Relaxed structures: P-6m2 WC(10-10) on Im-3m Nb(100)

5 cells of WC(10-10) on 4 of Nb(100), with [2-423] along [001]; the film is strained by +4.0% and +1.4% in the plane and −1.7% along its normal. The learned potential PET-MAD placed the film on the substrate, for up to three pairs of terminations. DFT then relaxed up to 6 Å on each side of the interface, with the rest of the substrate held and the rest of the film rigid, and the same atoms of each slab alone.

The interface (25 C, 28 Nb and 25 W atoms), relaxed in r2SCAN+rVV10:
78
Lattice="6.5885 0 0 0 6.5885 0 0 0 35.84" pbc="T T F"
Nb 3.291 3.288 6.83
Nb 6.585 3.288 6.83
Nb 3.291 6.582 6.83
Nb 6.585 6.582 6.83
Nb 1.646 1.645 8.295
Nb 4.94 1.645 8.295
Nb 1.646 4.939 8.295
Nb 4.94 4.939 8.295
Nb 0.001 0.001 9.956
Nb 3.295 0.001 9.956
Nb 0.001 3.295 9.956
Nb 3.295 3.295 9.956
Nb 1.647 1.647 11.619
Nb 4.941 1.647 11.619
Nb 1.647 4.941 11.619
Nb 4.941 4.941 11.619
Nb 0.01 0.015 13.252
Nb 3.3 3.284 13.26
Nb 6.586 3.314 13.26
Nb 3.287 6.583 13.252
Nb 4.943 1.636 14.866
Nb 1.6 1.688 14.88
Nb 1.701 4.922 14.881
Nb 4.946 4.973 14.865
Nb 3.134 0.097 16.627
Nb 3.493 3.077 16.607
Nb 6.396 3.545 16.607
Nb 0.168 6.525 16.627
C 2.377 1.919 18.273
C 4.947 3.315 18.297
C 0.933 4.708 18.272
C 6.27 0.684 18.492
C 3.63 5.945 18.492
W 4.303 1.333 19.143
W 0.353 2.646 19.149
W 2.957 3.983 19.149
W 5.596 5.296 19.143
W 1.655 0.02 19.162
C 4.949 0.021 20.838
C 1.008 1.34 20.828
C 3.634 2.657 20.791
C 6.266 3.972 20.791
C 2.303 5.29 20.828
W 2.977 0.683 21.643
W 5.61 1.998 21.636
W 1.655 3.315 21.63
W 4.289 4.632 21.636
W 0.333 5.947 21.643
C 6.268 0.679 23.304
C 2.315 1.997 23.304
C 4.951 3.315 23.304
C 0.998 4.632 23.304
C 3.633 5.95 23.304
W 1.653 0.021 24.123
W 4.289 1.339 24.123
W 0.336 2.656 24.123
W 2.971 3.974 24.123
W 5.606 5.292 24.123
C 4.947 0.021 25.775
C 0.994 1.338 25.775
C 3.63 2.656 25.775
C 6.265 3.974 25.775
C 2.312 5.291 25.775
W 2.97 0.681 26.613
W 5.606 1.998 26.613
W 1.653 3.316 26.613
W 4.288 4.634 26.613
W 0.335 5.951 26.613
C 6.262 0.679 28.315
C 2.309 1.997 28.315
C 4.944 3.314 28.315
C 0.991 4.632 28.315
C 3.626 5.95 28.315
W 1.65 0.019 28.986
W 4.286 1.337 28.986
W 0.333 2.654 28.986
W 2.968 3.972 28.986
W 5.604 5.29 28.986

The strained slab of P-6m2 WC(10-10) alone (25 C and 25 W atoms), relaxed in r2SCAN+rVV10:
50
Lattice="6.5885 0 0 0 6.5885 0 0 0 24" pbc="T T F"
C 6.264 0.684 6.79
C 2.311 2.002 6.79
C 4.946 3.32 6.79
C 0.993 4.638 6.79
C 3.628 5.955 6.79
W 1.651 0.025 7.352
W 4.286 1.343 7.352
W 0.333 2.66 7.352
W 2.968 3.978 7.352
W 5.604 5.296 7.352
C 4.947 0.026 9.056
C 0.994 1.344 9.056
C 3.63 2.662 9.056
C 6.265 3.979 9.056
C 2.312 5.297 9.056
W 2.97 0.686 9.863
W 5.606 2.003 9.863
W 1.652 3.321 9.863
W 4.288 4.639 9.863
W 0.335 5.957 9.863
C 6.265 0.685 11.53
C 2.312 2.003 11.53
C 4.948 3.321 11.53
C 0.995 4.638 11.53
C 3.63 5.956 11.53
W 1.65 0.027 12.35
W 4.286 1.345 12.35
W 0.333 2.662 12.35
W 2.968 3.98 12.35
W 5.603 5.298 12.35
C 4.944 0.027 14.001
C 0.991 1.344 14.001
C 3.627 2.662 14.001
C 6.262 3.98 14.001
C 2.309 5.297 14.001
W 2.967 0.686 14.84
W 5.603 2.004 14.84
W 1.65 3.322 14.84
W 4.285 4.64 14.84
W 0.332 5.957 14.84
C 6.259 0.685 16.541
C 2.306 2.002 16.541
C 4.941 3.32 16.541
C 0.988 4.638 16.541
C 3.623 5.956 16.541
W 1.647 0.025 17.212
W 4.283 1.343 17.212
W 0.33 2.66 17.212
W 2.965 3.978 17.212
W 5.601 5.296 17.212
